Relaxed structures from a DFT study of an ordered monolayer of the thiol C18H38S (R-SH → RS* + ½ H2, R = octadecyl) on bare Ag(111)

They can include metastable forms, forms that only their symmetry keeps from distorting, and reference structures, such as a clean host or a free molecule. Many lattices were held, and may come from another functional. Learned potentials proposed many of the starting structures, and made any amorphous part.

A slab (28 Ag, 36 C, 74 H and 2 S atoms), relaxed in rev-vdW-DF2 with the first 14 atoms held:
140
Lattice="-10.089 -2.4964 0 0 -4.9927 0 0 0 48" pbc="T T F"
Ag -7.206 -5.825 1
Ag -4.324 -5.825 1
Ag -8.648 -3.328 1
Ag -5.765 -3.328 1
Ag -2.882 -3.328 1
Ag 0 -3.328 1
Ag -1.441 -0.832 1
Ag -8.648 -6.657 3.354
Ag -7.206 -4.161 3.354
Ag -4.324 -4.161 3.354
Ag -1.441 -4.161 3.354
Ag -5.765 -1.664 3.354
Ag -2.883 -1.664 3.354
Ag 0 -1.664 3.354
Ag -8.655 -5.012 5.728
Ag -5.791 -4.975 5.722
Ag -2.887 -5.004 5.705
Ag -7.23 -2.492 5.715
Ag -4.336 -2.51 5.729
Ag -1.471 -2.492 5.74
Ag -0.011 -0.026 5.722
Ag -4.367 -5.822 8.027
Ag -0.013 -3.366 8.049
Ag -7.199 -5.784 8.104
Ag -8.71 -3.406 8.09
Ag -5.785 -3.31 8.11
Ag -2.923 -3.308 8.083
Ag -1.422 -0.864 8.137
S -2.68 -4.813 10.104
S -7.28 -2.488 10.062
H -9.983 -5.924 10.619
H -2.211 -2.626 11.052
H -4.468 -1.846 11.141
H -5.745 -3.961 11.25
C -1.931 -3.655 11.331
C -0.431 -3.771 11.528
C -6.245 -3.014 11.506
H -0.141 -4.829 11.671
C -5.237 -1.955 11.926
H -5.741 -5.968 12.002
H -7.98 -5.283 12.331
H -2.443 -3.906 12.275
H -6.971 -3.204 12.314
H -0.227 -1.867 12.535
C -0.014 -2.935 12.74
H -2.744 -1.222 12.878
C -8.645 -5.585 13.161
H -4.143 -3.306 13.218
C -4.582 -2.293 13.269
H -8.432 -6.655 13.353
H -0.656 -3.215 13.598
C -3.503 -1.291 13.68
H -3.959 -5.279 13.758
H -5.359 -2.339 14.055
H -6.187 -4.709 14.183
H -8.513 -3.7 14.219
C -8.34 -4.776 14.422
H -0.991 -0.539 14.613
H -2.359 -2.637 14.924
C -6.927 -4.968 14.965
C -2.82 -1.634 15.002
H -6.769 -6.041 15.191
H -9.068 -5.054 15.209
C -1.752 -0.621 15.415
H -2.218 -4.614 15.501
H -3.581 -1.71 15.803
H -4.503 -4.061 15.969
H -6.827 -3.075 16.01
C -6.648 -4.148 16.223
H -9.33 -2.348 16.374
H -0.59 -1.961 16.65
C -1.064 -0.965 16.736
C -5.231 -4.327 16.76
H -5.059 -5.399 16.984
H -7.377 -4.426 17.008
C -0.012 -4.936 17.166
H -0.488 -3.94 17.249
H -1.829 -1.058 17.531
H -2.802 -3.384 17.733
H -5.137 -2.432 17.801
C -4.944 -3.503 18.013
H -7.604 -6.664 18.155
H -8.956 -3.781 18.415
C -3.517 -3.666 18.531
C -9.431 -2.785 18.495
H -3.327 -4.736 18.746
H -5.659 -3.788 18.81
C -8.384 -6.757 18.939
H -8.859 -5.761 19.021
H -0.117 -0.381 19.281
H -1.088 -2.707 19.506
H -3.431 -1.773 19.578
C -3.23 -2.844 19.786
H -5.895 -5.995 19.944
H -7.253 -3.112 20.194
C -1.8 -2.998 20.301
C -7.724 -2.114 20.272
H -1.603 -4.069 20.51
H -3.94 -3.136 20.584
C -6.676 -6.092 20.725
H -7.15 -5.096 20.813
H -8.505 -2.206 21.052
H -9.466 -4.53 21.297
H -1.725 -1.112 21.36
C -1.521 -2.183 21.562
H -4.189 -5.341 21.744
H -5.55 -2.457 21.972
C -6.021 -6.452 22.057
C -0.094 -2.334 22.086
H -9.982 -5.901 22.288
H -2.234 -2.483 22.355
C -4.973 -5.442 22.521
H -5.446 -4.446 22.614
H -6.803 -6.55 22.834
H -7.769 -3.89 23.133
H -0.022 -0.454 23.154
C -9.918 -4.024 23.355
H -2.496 -4.692 23.575
H -3.849 -1.818 23.755
C -4.326 -5.818 23.853
C -8.503 -4.189 23.906
H -8.314 -5.262 24.105
H -0.559 -1.825 24.132
C -3.286 -4.812 24.344
H -3.759 -3.819 24.457
H -5.114 -5.932 24.621
H -6.08 -3.299 24.997
H -8.426 -2.317 24.98
C -8.251 -3.39 25.184
H -0.815 -4.051 25.407
H -2.173 -1.217 25.549
C -2.641 -5.217 25.67
C -6.841 -3.583 25.742
H -8.998 -3.679 25.946
H -6.665 -4.638 26.013
C -1.6 -4.215 26.166
H -3.432 -5.343 26.433
H -2.064 -3.24 26.384
H -6.673 -2.973 26.644
H -1.105 -4.563 27.087

A slab (28 Ag, 36 C, 74 H and 2 S atoms), relaxed in rev-vdW-DF2 with the first 14 atoms held:
140
Lattice="-5.7651 -4.9927 0 1.4413 -7.4891 0 0 0 48" pbc="T T F"
Ag -4.324 -10.818 1
Ag -2.882 -8.321 1
Ag 0 -8.321 1
Ag -4.324 -5.825 1
Ag -1.441 -5.825 1
Ag -2.882 -3.328 1
Ag 0 -3.328 1
Ag -4.324 -9.153 3.354
Ag -1.441 -9.153 3.354
Ag -2.883 -6.657 3.354
Ag 0 -6.657 3.354
Ag -4.324 -4.161 3.354
Ag -1.441 -4.161 3.354
Ag 0 -1.664 3.354
Ag -2.896 -9.984 5.723
Ag -4.362 -7.492 5.711
Ag -1.47 -7.468 5.704
Ag 1.405 -7.476 5.701
Ag -2.903 -4.979 5.729
Ag -0.037 -4.986 5.73
Ag -1.464 -2.465 5.744
Ag -4.398 -5.828 8.044
Ag -4.291 -10.801 8.071
Ag -2.928 -8.305 8.05
Ag -0.052 -8.258 8.069
Ag -1.592 -5.792 8.113
Ag 0.033 -3.374 8.096
Ag -2.943 -3.307 8.113
S -0.269 -6.666 10.067
S -1.407 -2.821 10.053
H -2.56 -8.737 10.725
H -3.492 -5.047 10.796
H -3.095 -7.136 11.273
H -1.128 -4.791 11.397
H -3.901 -3.436 11.387
C -2.421 -7.976 11.519
C -0.969 -7.518 11.547
C -1.785 -3.909 11.471
C -3.249 -4.306 11.584
H -0.307 -8.378 11.729
H -4.457 -9.826 12.329
H -0.825 -6.795 12.368
H -5.236 -6.106 12.421
H -1.479 -3.327 12.359
H -4.912 -8.201 12.847
H -4.226 -11.966 12.938
C -2.777 -8.565 12.893
C -3.546 -4.871 12.971
H -2.092 -9.406 13.111
C -4.222 -9.036 13.07
H -2.864 -5.715 13.186
C -4.989 -5.32 13.162
H -2.56 -7.806 13.67
H -3.306 -4.099 13.73
H -0.409 -5.812 14.056
H -1.176 -2.088 14.108
C -4.469 -9.548 14.495
H -0.168 -7.948 14.623
C -5.244 -5.829 14.579
H -0.838 -4.182 14.571
H -3.773 -10.381 14.707
H -4.55 -6.662 14.8
C -0.136 -5.013 14.772
C -0.912 -1.291 14.831
H -4.201 -8.751 15.216
H -4.984 -5.03 15.303
H -2.011 -6.837 15.726
H -2.79 -3.109 15.774
C -0.356 -5.526 16.197
H -2.501 -5.219 16.225
H -1.837 -8.98 16.274
C -1.137 -1.802 16.251
H 0.365 -6.338 16.412
C -1.78 -6.028 16.447
H -0.417 -2.613 16.47
C -2.558 -2.3 16.495
H -0.119 -4.72 16.92
H -0.902 -0.994 16.973
H -3.649 -7.873 17.386
H -4.416 -4.143 17.435
H -3.489 -10.018 17.923
C -2.014 -6.539 17.87
H -4.163 -6.258 17.875
C -2.785 -2.81 17.916
H -1.286 -7.339 18.099
C -3.434 -7.058 18.106
H -2.055 -3.61 18.142
C -2.759 -10.817 18.153
H -1.125 -9.486 18.637
H -1.799 -5.726 18.591
H 1.155 -7.675 19.099
H 0.469 -3.918 19.052
C -3.67 -7.564 19.53
H -0.055 -2.305 19.532
C -2.988 -11.321 19.576
H 0.629 -6.062 19.58
C -4.401 -11.847 19.814
H -2.938 -8.359 19.764
C -5.086 -8.091 19.767
H -3.695 -4.626 19.808
H -3.461 -6.747 20.248
H -2.777 -10.503 20.293
H -1.17 -4.956 20.729
H -0.477 -8.713 20.775
C 1.139 -7.354 21.239
C 0.449 -3.598 21.194
H -1.702 -3.344 21.206
H -1.011 -7.101 21.252
H -4.578 -9.381 21.428
C -0.963 -4.132 21.44
C -0.27 -7.888 21.486
H -5.327 -5.646 21.472
H -5.108 -7.77 21.906
H -4.418 -11.524 21.951
H -2.785 -6.008 22.414
H -2.085 -9.766 22.466
C -0.485 -8.385 22.915
H -2.639 -8.159 22.931
C -1.181 -4.63 22.869
H -3.336 -4.402 22.888
H -0.435 -5.413 23.1
C -2.585 -5.179 23.122
H -1.179 -1.677 23.145
C -1.887 -8.934 23.17
H -0.279 -7.56 23.625
H -0.977 -3.807 23.581
H -3.681 -10.845 24.132
H -4.385 -7.093 24.08
C -2.095 -9.427 24.602
C -2.794 -5.68 24.553
H -4.971 -5.517 24.644
H -4.271 -9.269 24.693
C -3.482 -10.023 24.838
H -2.021 -6.435 24.784
C -4.183 -6.272 24.787
H -2.76 -2.69 24.837
H -1.924 -8.592 25.306
H -2.621 -4.848 25.26
H -4.287 -6.677 25.807
H -3.586 -10.426 25.858
